Relaxed surfaces of WGeO4 (C2/m)

Miller indices refer to the conventional cell with roughly a = 9.3 Å, b = 5.7 Å, c = 4.6 Å, beta = 91.7°. A slab's termination, or an adsorbate's site, needn't be the most stable one. Unless it was free, the lattice is the bulk crystal's, which may come from another functional.

A (20-1) slab (8 Ge, 32 O and 8 W atoms), relaxed in r2SCAN+rVV10:
48
Lattice="5.6526 0 0 -2.8263 6.4516 0 0 0 27.8943" pbc="T T F"
O 3.556 0.401 7.511
Ge 3.556 2.596 7.721
O -2.097 6.236 7.65
O -0.526 4.433 8.739
O 1.984 4.432 8.739
O -0.607 1.924 8.784
O 2.065 1.924 8.784
W -0.584 6.266 8.855
W 2.042 6.266 8.855
Ge 0.729 3.108 9.203
O 0.729 0.015 10.218
O 0.729 6.423 10.343
O 3.556 3.259 10.733
O 0.729 3.195 10.956
Ge 0.729 0.052 12.13
O 2.19 1.242 12.21
O 4.92 1.242 12.21
O -0.716 5.216 12.211
O 2.174 5.216 12.211
W -0.907 3.226 12.27
W 2.365 3.226 12.27
Ge 0.729 6.405 12.386
O 0.729 3.267 13.615
O 3.555 3.169 13.872
O 0.729 0.057 13.984
O 0.729 6.41 14.241
Ge 0.729 3.272 15.47
W 1.92 -0.001 15.586
W 5.191 -0.001 15.586
O -0.636 1.984 15.646
O 2.094 1.984 15.646
O -0.716 4.461 15.645
O 2.174 4.461 15.645
Ge 3.555 3.173 15.726
O 3.556 0.03 16.9
O -2.097 6.418 17.123
O 0.729 3.255 17.513
O 3.555 3.211 17.639
Ge 3.556 0.117 18.653
W -0.584 3.411 19.001
W 2.042 3.411 19.001
O 2.219 1.301 19.072
O 4.891 1.301 19.072
O -0.526 5.245 19.117
O 1.984 5.245 19.117
Ge 0.729 0.63 20.135
O 3.555 3.441 20.206
O 0.729 2.825 20.345

A (20-1) slab (12 Ge, 48 O and 12 W atoms), relaxed in r2SCAN+rVV10 with the first 24 atoms held:
72
Lattice="5.6526 0 0 -2.8263 6.4516 0 0 0 34.565" pbc="T T F"
O 0 0.085 14.041
O 0 6.442 14.274
Ge 0 3.303 15.481
W 1.215 0.024 15.615
W 4.438 0.024 15.615
O 1.371 2.002 15.629
O 4.282 2.002 15.629
O -1.456 4.498 15.6
O 1.456 4.498 15.6
Ge 2.826 3.197 15.749
O 2.826 0.058 16.955
O 2.826 6.415 17.189
O 0 3.323 17.376
O 2.826 3.228 17.61
Ge 2.826 0.089 18.816
O 1.371 1.284 18.936
O 4.282 1.284 18.936
W -1.215 3.262 18.95
W 1.215 3.262 18.95
O -1.371 5.24 18.965
O 1.371 5.24 18.965
Ge 2.826 6.434 19.084
O 2.826 3.296 20.29
O 0 3.201 20.524
O 2.826 0.416 7.539
Ge 2.827 2.601 7.745
O 2.826 6.253 7.68
O 1.336 1.938 8.813
O 4.316 1.938 8.813
O -1.254 4.448 8.761
O 1.254 4.448 8.761
W -1.314 6.281 8.885
W 1.314 6.281 8.885
Ge 0 3.124 9.225
O 0 0.026 10.25
O 0 6.427 10.378
O 2.826 3.279 10.751
O 0 3.218 10.978
Ge 0 0.071 12.165
O 1.459 1.256 12.239
O 4.193 1.256 12.239
W 1.636 3.243 12.289
W 4.017 3.243 12.289
O -1.449 5.235 12.254
O 1.448 5.235 12.254
Ge 0 6.422 12.404
O 0 3.281 13.623
O 2.826 3.169 13.881
O 2.826 0.117 20.684
O 0 0.005 20.942
Ge 2.826 3.316 22.161
W 1.636 0.042 22.276
W 4.017 0.042 22.276
O 1.459 2.03 22.326
O 4.193 2.03 22.326
O -1.378 4.502 22.311
O 1.378 4.502 22.311
Ge 0 3.215 22.4
O 0 0.068 23.587
O 2.826 0.006 23.814
O 2.826 3.31 24.187
O 0 3.259 24.315
Ge 0 0.161 25.34
W -1.513 3.457 25.68
W 1.512 3.456 25.68
O 1.336 1.348 25.752
O 4.316 1.348 25.752
O -1.572 5.289 25.804
O 1.572 5.289 25.804
Ge 2.827 0.685 26.82
O 0 3.484 26.885
O 2.826 2.87 27.026
